Relaxed surfaces of Ti2AlFeMn2 (Cmcm)

Miller indices refer to the conventional cell with roughly a = 5.0 Å, b = 8.5 Å, c = 8.1 Å. A slab's termination, or an adsorbate's site, needn't be the most stable one. Unless it was free, the lattice is the bulk crystal's, which may come from another functional.

A (001) slab (8 Al, 8 Fe, 16 Mn and 16 Ti atoms, net moment 40.4 μB), relaxed in r2SCAN:
48
Lattice="4.9632 0 0 0.3343 8.7811 0 0 0 30.5243" pbc="T T F"
Al 0.1 0.033 7.284
Ti 2.57 1.352 8.077
Ti 0.354 6.042 8.127
Mn 1.377 3.654 9.216
Mn 2.792 5.867 9.247
Mn 0.062 1.517 9.304
Fe 3.887 3.619 9.257
Fe 1.606 8.014 9.342
Mn 4.024 8.031 9.269
Ti 2.533 1.449 10.86
Ti 0.234 5.875 10.863
Al 4.948 0.008 11.306
Al 2.66 4.383 11.28
Ti 0.114 2.926 11.784
Ti 2.759 7.32 11.805
Mn 1.302 0.765 13.291
Fe 3.708 0.761 13.3
Mn 2.581 2.881 13.257
Fe 1.395 5.148 13.255
Mn 3.958 5.151 13.263
Mn 5.234 7.276 13.295
Ti 0.112 2.926 14.806
Ti 2.763 7.318 14.818
Al 2.645 4.39 15.244
Al 0.004 0 15.281
Ti 2.537 1.464 15.719
Ti 5.184 5.854 15.706
Mn 1.347 3.625 17.233
Fe 3.904 3.629 17.225
Mn 2.712 5.895 17.23
Mn 0.067 1.51 17.268
Fe 1.589 8.024 17.269
Mn 3.989 8.021 17.261
Ti 2.535 1.465 18.741
Ti 0.224 5.852 18.719
Al 4.952 0.007 19.244
Al 2.664 4.383 19.218
Ti 0.116 2.942 19.664
Ti 2.749 7.297 19.662
Mn 2.587 2.874 21.221
Fe 1.377 5.158 21.182
Mn 1.272 0.736 21.308
Fe 3.725 0.772 21.268
Mn 3.922 5.141 21.256
Mn 5.154 7.305 21.277
Ti 5.042 3.039 22.447
Ti 2.629 7.13 22.397
Al 2.549 4.357 23.24

A (001) slab (4 Al, 4 Fe, 8 Mn and 8 Ti atoms, net moment 21 μB), relaxed in r2SCAN with the first 8 atoms held:
24
Lattice="5.1277 0 0 -2.5638 4.2497 0 0 0 29.0153" pbc="T T F"
Al 0 0 11.775
Ti 0 2.834 12.244
Mn 1.329 0.725 13.753
Mn 3.798 0.725 13.753
Fe 2.564 2.779 13.753
Ti 0 2.834 15.262
Al 0 0 15.731
Ti 2.564 1.415 16.2
Ti 0 2.721 7.674
Al 2.564 4.164 7.659
Ti 2.564 1.363 8.427
Fe 0 1.437 9.764
Mn -1.254 3.521 9.772
Mn 1.254 3.521 9.772
Ti 2.564 1.411 11.342
Fe 0 1.494 17.673
Mn -1.237 3.542 17.732
Mn 1.237 3.542 17.732
Ti 2.564 1.458 19.173
Al 0 0.122 19.651
Ti 0 2.872 20.225
Fe 2.564 2.727 21.407
Mn 1.291 0.645 21.771
Mn 3.837 0.645 21.771

A (110) slab (6 Al, 6 Fe, 12 Mn and 12 Ti atoms, net moment 37.1 μB), relaxed in r2SCAN:
36
Lattice="4.9632 0 0 0 7.9122 0 0 0 26.507" pbc="T T F"
Mn 2.443 5.934 7.166
Mn 1.498 1.978 7.517
Ti 4.934 4.499 7.723
Ti 4.934 7.37 7.723
Fe 4.118 1.978 8.539
Al 2.463 0.011 8.869
Al 2.463 3.945 8.869
Fe 1.144 5.934 9.555
Mn 3.704 5.934 9.627
Ti 4.889 0.442 10.421
Mn 2.286 1.978 10.368
Ti 4.889 3.514 10.421
Ti 2.439 4.447 11.775
Mn 4.936 5.934 11.76
Ti 2.439 7.421 11.775
Fe 1.248 1.978 12.514
Mn 3.632 1.978 12.495
Al 0 0 13.254
Al 0 3.956 13.254
Mn 1.331 5.934 14.012
Fe 3.715 5.934 13.993
Ti 2.524 0.491 14.732
Mn 0.028 1.978 14.747
Ti 2.524 3.465 14.732
Ti 0.075 4.398 16.086
Mn 2.677 5.934 16.139
Ti 0.075 7.47 16.086
Mn 1.259 1.978 16.88
Fe 3.82 1.978 16.952
Al 2.5 3.967 17.638
Al 2.5 7.902 17.638
Fe 0.845 5.934 17.968
Ti 0.03 0.543 18.784
Ti 0.03 3.414 18.784
Mn 3.466 5.934 18.99
Mn 2.52 1.978 19.342

A (100) slab (10 Al, 10 Fe, 20 Mn and 20 Ti atoms, net moment 52.8 μB), relaxed in r2SCAN:
60
Lattice="7.9122 0 0 0 8.4995 0 0 0 27.4244" pbc="T T F"
Mn 5.934 3.659 7.292
Mn 1.978 4.84 7.292
Al 0 0 8.6
Al 3.956 0 8.6
Ti 0.425 2.885 8.79
Ti 3.531 2.885 8.79
Ti 4.381 5.614 8.79
Ti 7.488 5.614 8.79
Fe 5.934 1.463 8.881
Fe 1.978 7.037 8.881
Mn 1.978 0.823 9.847
Mn 5.934 3.645 9.829
Mn 1.978 4.855 9.829
Mn 5.934 7.676 9.847
Ti 4.434 1.41 11.169
Ti 7.435 1.41 11.169
Fe 1.978 2.78 11.196
Al 0 4.25 11.225
Al 3.956 4.25 11.225
Fe 5.934 5.72 11.196
Ti 0.478 7.09 11.169
Ti 3.479 7.09 11.169
Mn 1.978 0.733 12.38
Mn 5.934 7.767 12.38
Mn 5.934 3.527 12.499
Mn 1.978 4.973 12.499
Al 0 0 13.712
Al 3.956 0 13.712
Fe 5.934 1.466 13.712
Ti 0.478 2.819 13.712
Ti 3.478 2.819 13.712
Ti 4.434 5.681 13.712
Ti 7.434 5.681 13.712
Fe 1.978 7.034 13.712
Mn 5.934 3.527 14.925
Mn 1.978 4.973 14.925
Mn 1.978 0.733 15.045
Mn 5.934 7.767 15.045
Fe 1.978 2.78 16.229
Al 0 4.25 16.2
Al 3.956 4.25 16.2
Fe 5.934 5.72 16.229
Ti 4.434 1.41 16.256
Ti 7.435 1.41 16.256
Ti 0.478 7.09 16.256
Ti 3.479 7.09 16.256
Mn 1.978 0.823 17.577
Mn 5.934 3.645 17.596
Mn 1.978 4.855 17.596
Mn 5.934 7.676 17.577
Fe 5.934 1.463 18.543
Fe 1.978 7.037 18.543
Ti 0.425 2.885 18.634
Ti 3.531 2.885 18.634
Ti 4.381 5.614 18.634
Ti 7.488 5.614 18.634
Al 0 0 18.825
Al 3.956 0 18.825
Mn 5.934 3.659 20.132
Mn 1.978 4.84 20.132

A (101) slab (12 Al, 12 Fe, 24 Mn and 24 Ti atoms, net moment 65.3 μB), relaxed in r2SCAN:
72
Lattice="8.4995 0 0 0 9.4284 0 0 0 27.6091" pbc="T T F"
Fe 1.535 4.209 7.903
Mn 3.848 3.773 8.184
Al 4.174 1.243 8.319
Al 8.475 6.114 8.283
Mn 4.842 8.281 8.334
Mn 0.924 8.571 8.314
Ti 7.016 0.93 8.413
Mn 7.705 3.687 8.382
Ti 5.73 5.696 8.427
Ti 1.41 1.815 8.929
Ti 2.846 6.327 8.962
Fe 7.033 7.803 9.419
Fe 5.715 2.898 9.508
Ti 1.362 4.281 10.411
Ti 2.849 8.956 10.368
Mn 3.529 2.226 10.539
Mn 5.028 7.016 10.523
Mn 7.763 2.354 10.559
Al 4.291 4.603 10.607
Mn 0.702 7 10.553
Al 0.022 9.4 10.599
Ti 5.659 0.324 10.847
Ti 7.08 5.098 10.886
Fe 2.804 6.32 11.606
Fe 1.454 1.698 11.683
Ti 5.666 2.879 12.474
Ti 7.085 7.642 12.482
Mn 3.516 0.959 12.683
Mn 0.716 5.734 12.707
Al 4.241 7.993 12.701
Mn 7.762 0.945 12.781
Al 8.464 3.337 12.752
Mn 4.995 5.623 12.762
Ti 2.84 3.703 12.99
Ti 1.413 8.443 13.004
Fe 5.714 0.221 13.78
Fe 7.035 5.025 13.83
Ti 1.41 1.542 14.62
Ti 2.836 6.23 14.605
Mn 4.987 4.3 14.828
Mn 7.754 9.05 14.847
Al 4.286 1.909 14.857
Mn 0.734 4.286 14.926
Al 0.009 6.681 14.908
Mn 3.534 8.94 14.902
Ti 7.084 2.367 15.135
Ti 5.665 7.032 15.127
Fe 2.795 3.548 15.926
Fe 1.446 8.353 16.004
Ti 5.669 0.148 16.723
Ti 7.09 4.921 16.762
Al 8.458 0.643 17.002
Al 4.228 5.274 17.01
Mn 4.986 2.892 17.05
Mn 0.721 3.019 17.07
Mn 3.548 7.674 17.056
Mn 7.721 7.658 17.086
Ti 2.888 0.964 17.199
Ti 1.401 5.718 17.241
Fe 7.034 2.347 18.101
Fe 5.716 6.871 18.19
Ti 1.404 8.346 18.647
Ti 2.84 3.43 18.681
Mn 5.044 1.558 19.227
Ti 5.733 4.315 19.196
Ti 7.019 8.978 19.182
Al 0.075 4.002 19.291
Mn 3.326 6.103 19.296
Mn 7.908 6.393 19.275
Al 4.274 8.56 19.326
Mn 0.401 1.472 19.425
Fe 2.715 1.036 19.706

A (111) slab (6 Al, 6 Fe, 12 Mn and 12 Ti atoms, net moment 34.5 μB), relaxed in r2SCAN with the first 12 atoms held:
36
Lattice="4.9632 0 0 -2.6488 9.0487 0 0 0 25.6456" pbc="T T F"
Mn -1.341 6.949 11.192
Fe 1.055 6.95 11.189
Al 0 0 11.484
Fe 1.26 2.098 11.78
Mn 3.655 2.1 11.777
Ti 2.427 4.58 12.351
Mn -0.066 5.923 13.041
Ti -0.113 8.748 12.992
Al 0 3.459 13.404
Mn 0.066 0.995 13.767
Ti 2.427 7.219 13.816
Ti 2.536 2.339 14.457
Mn 0.992 8.821 7.283
Al 2.534 2.063 7.506
Fe -1.416 9.013 7.534
Mn 1.296 4.411 7.567
Fe -1.033 4.048 8.343
Ti -0.244 6.725 8.735
Ti -0.032 1.739 9.079
Mn 2.27 7.981 9.214
Al 2.327 5.518 9.644
Mn 2.282 3.036 9.834
Ti 2.465 0.28 9.997
Ti -0.113 4.436 10.68
Mn 1.292 4.85 15.036
Fe -1.244 4.835 15.051
Al 0.002 6.989 15.283
Mn 1.347 0.026 15.656
Fe 3.887 0.033 15.741
Ti 0.066 2.489 16.095
Ti 2.474 6.645 16.654
Mn 2.534 3.885 16.996
Ti 0.017 5.117 17.321
Al 2.566 1.418 17.38
Mn -0.044 7.83 17.724
Ti 0.063 0.176 17.857

A (112) slab (8 Al, 8 Fe, 16 Mn and 16 Ti atoms, net moment 45 μB), relaxed in r2SCAN with the first 19 atoms held:
48
Lattice="4.9632 0 0 -0.3343 11.8199 0 0 0 26.0883" pbc="T T F"
Fe 1.055 1.373 10.939
Mn 3.622 1.37 10.941
Ti 2.093 10.573 11.268
Mn 4.694 6.724 11.443
Al 2.314 3.262 11.899
Al 4.629 9.172 11.899
Mn 4.563 11.62 12.356
Ti 2.202 7.77 12.531
Mn 1.007 5.153 12.858
Fe 3.574 5.15 12.86
Ti 4.851 2.488 13.228
Ti 2.427 0.774 13.51
Mn 0.974 9.929 13.88
Fe 3.369 9.931 13.878
Ti 4.741 7.312 14.207
Mn 2.38 3.462 14.382
Al 0 0 14.838
Al 2.314 5.91 14.838
Mn 2.249 8.358 15.295
Ti 4.619 8.966 7.694
Mn 1.006 4.509 7.897
Ti 2.184 7.357 7.929
Fe 3.49 4.492 8.315
Mn 2.104 9.959 8.343
Ti 4.738 2.03 8.606
Al 2.302 0.555 8.911
Al 4.686 6.504 8.918
Mn 2.207 2.975 9.434
Ti 4.528 11.009 9.712
Fe 0.931 8.407 9.91
Mn 3.362 8.398 9.922
Ti 2.247 5.741 10.337
Ti 4.742 4.039 10.609
Ti 4.773 4.451 15.456
Mn 3.594 1.859 15.819
Fe 1.176 1.891 15.918
Ti 2.149 11.04 16.078
Ti -0.235 9.355 16.226
Fe 0.638 6.58 16.4
Ti 2.277 3.95 16.98
Mn 3.233 6.834 17.236
Mn 4.725 0.113 17.392
Al 4.776 2.695 17.917
Ti 2.243 1.205 18.015
Fe 3.156 9.553 17.985
Al 1.022 7.898 18.336
Mn 0.179 5.23 18.355
Mn 0.847 10.41 18.732

A (113) slab (10 Al, 10 Fe, 20 Mn and 20 Ti atoms, net moment 53.7 μB), relaxed in r2SCAN with the first 20 atoms held:
60
Lattice="4.9632 0 0 -2.9831 15.3654 0 0 0 25.7904" pbc="T T F"
Ti 2.202 10.588 10.767
Mn -1.642 13.275 10.913
Fe 0.925 13.272 10.915
Ti 2.536 0.54 11.093
Mn -0.066 4.353 11.658
Al 2.314 7.838 11.872
Mn -0.269 11.323 12.086
Ti -2.871 15.135 12.65
Mn 1.308 2.401 12.83
Fe 3.704 2.404 12.828
Ti 2.427 5.088 12.977
Ti -0.113 6.824 13.028
Al -0.334 13.639 13.002
Fe -1.389 9.508 13.176
Mn 1.007 9.511 13.174
Ti 2.202 12.142 13.354
Mn 2.583 0.589 13.919
Al 0 4.074 14.133
Mn 2.38 7.56 14.346
Ti -0.222 11.372 14.911
Al -2.799 15.23 7.337
Mn 2.206 3.386 7.407
Mn 0.965 9.858 8.222
Al 2.261 5.737 8.356
Ti -0.26 7.256 8.413
Mn 3.711 1.619 8.593
Fe -1.515 9.786 8.62
Ti -0.392 14.433 8.646
Ti 2.139 12.722 8.69
Fe 1.318 1.567 8.753
Ti -0.147 4.246 8.926
Mn 2.186 8.026 9.385
Al -0.309 11.685 9.53
Mn -2.917 15.093 9.831
Ti 2.424 3.53 10.363
Fe 1.041 6.146 10.548
Mn 3.585 6.132 10.515
Ti -0.248 8.855 10.741
Al -0.031 2.039 10.752
Fe -1.599 14.007 15.091
Mn 0.957 14.01 15.088
Ti 0.078 1.33 15.216
Ti 2.544 3.062 15.261
Al 2.338 9.866 15.301
Fe 1.255 5.771 15.46
Mn 3.684 5.759 15.472
Ti -0.137 8.367 15.606
Mn 2.28 12.189 16.294
Al 2.628 0.244 16.47
Mn 0.129 3.885 16.628
Ti 2.398 7.532 17.028
Fe 0.584 10.448 16.997
Ti -0.235 12.872 17.313
Ti -2.789 14.554 17.28
Fe 3.775 2.16 17.387
Ti 2.558 4.622 17.628
Al 0.001 6.184 17.652
Mn 1.299 2.013 17.804
Mn -1.857 10.226 17.833
Mn 0.209 8.608 18.552

A (201) slab (10 Al, 10 Fe, 20 Mn and 20 Ti atoms, net moment 54.7 μB), relaxed in r2SCAN with the first 21 atoms held:
60
Lattice="8.4995 0 0 4.2497 8.3172 0 0 0 26.8498" pbc="T T F"
Ti 5.665 3.317 11.429
Al 8.499 3.763 11.573
Ti 2.834 4.21 11.718
Mn 3.524 1.501 12.138
Mn 7.774 1.472 12.228
Fe 7.028 5.645 12.183
Ti 11.334 7.081 12.648
Al 8.499 7.527 12.793
Ti 5.665 7.973 12.937
Fe 5.721 1.091 13.402
Mn 9.225 5.235 13.447
Mn 4.975 5.265 13.357
Ti 1.415 2.527 13.868
Al 4.25 2.973 14.012
Ti 7.084 3.419 14.157
Mn 7.774 0.711 14.577
Fe 2.779 4.855 14.622
Mn 3.524 0.682 14.667
Ti 7.084 6.29 15.087
Al 4.25 6.737 15.232
Ti 9.915 7.183 15.376
Mn 7.936 3.412 7.414
Ti 7.03 0.372 8.035
Al 4.168 0.632 7.968
Mn 9.068 6.523 8.309
Ti 1.397 1.371 8.441
Mn 5.194 6.935 8.372
Fe 5.695 2.531 8.511
Al 4.274 4.531 8.961
Ti 9.936 4.135 9.226
Ti 7.087 4.929 9.497
Fe 11.289 6.445 9.589
Mn 3.56 2.256 9.745
Mn 7.765 2.268 9.696
Ti 7.105 7.82 10.291
Al 4.249 8.279 10.393
Ti 5.656 0.44 10.545
Mn 4.953 5.958 10.945
Mn 9.259 6.066 10.887
Fe 1.464 1.885 10.954
Fe 1.47 0.305 15.842
Mn 9.228 4.526 15.841
Mn 4.967 4.44 15.918
Ti 5.676 1.738 16.273
Al 8.5 2.206 16.391
Ti 2.856 2.682 16.584
Fe 7.042 4.089 17.023
Mn 12.087 8.223 17.132
Mn 7.786 8.291 17.074
Ti 11.332 5.565 17.414
Ti 5.684 6.435 17.57
Al 8.475 6.007 17.75
Fe 9.953 7.939 18.257
Ti 1.416 0.961 18.461
Mn 8.978 3.591 18.488
Mn 5.142 3.927 18.513
Ti 7.064 1.705 18.792
Al 4.238 1.545 18.891
Fe 2.799 3.594 19.02
Mn 3.678 7.104 19.449

A (131) slab (10 Al, 10 Fe, 20 Mn and 20 Ti atoms, net moment 55.5 μB), relaxed in r2SCAN with the first 24 atoms held:
60
Lattice="8.7875 0 0 -4.4881 8.2917 0 0 0 26.1175" pbc="T T F"
Ti 2.929 3.327 10.902
Al 0 3.775 11.041
Ti 5.859 4.223 11.18
Fe 5.2 1.531 11.587
Mn 1.514 5.66 11.64
Mn 0.813 1.505 11.669
Ti -2.929 7.103 12.083
Al 0 7.55 12.224
Ti 2.929 7.997 12.365
Mn 2.974 1.148 12.808
Mn 3.675 5.303 12.779
Fe -0.712 5.277 12.861
Ti -1.371 2.585 13.268
Al 4.488 3.033 13.407
Ti 1.56 3.481 13.546
Fe 0.9 0.789 13.953
Mn 5.301 0.764 14.035
Mn 6.003 4.919 14.006
Ti 1.56 6.361 14.449
Al 4.488 6.808 14.59
Ti -1.371 7.256 14.732
Mn -0.624 4.561 15.146
Mn 7.462 0.407 15.174
Fe 3.777 4.536 15.227
Al 4.501 0.534 7.515
Ti 1.557 0.083 7.627
Ti 7.384 1.3 7.905
Mn 2.758 2.512 7.989
Mn 3.313 6.869 7.969
Fe -0.653 6.559 8.08
Al 4.319 4.494 8.617
Ti -1.499 4.096 8.721
Ti 1.41 4.966 9
Fe 0.584 2.262 9.114
Mn 5.135 2.206 9.247
Mn -2.967 6.414 9.225
Ti 1.394 7.835 9.796
Al 4.294 8.262 9.912
Ti 2.954 0.466 10.017
Mn -0.801 6.032 10.405
Mn 7.285 1.884 10.482
Fe 3.587 5.988 10.464
Ti 3.122 1.859 15.675
Al 0.187 2.3 15.672
Ti 6.058 2.792 15.9
Mn 1.705 4.165 16.313
Fe 5.365 0.107 16.422
Mn 0.946 0.051 16.468
Ti -2.757 5.643 16.774
Ti 3.051 6.596 16.873
Al 0.159 6.097 16.963
Fe -0.418 3.722 17.588
Mn -1.388 7.995 17.703
Ti 7.576 1.175 17.764
Mn 3.873 4.171 17.758
Ti 1.632 2.06 18.061
Al 4.65 1.718 18.219
Fe 4.757 7.05 18.571
Mn 6.27 3.706 18.813
Mn 1.404 7.602 18.844
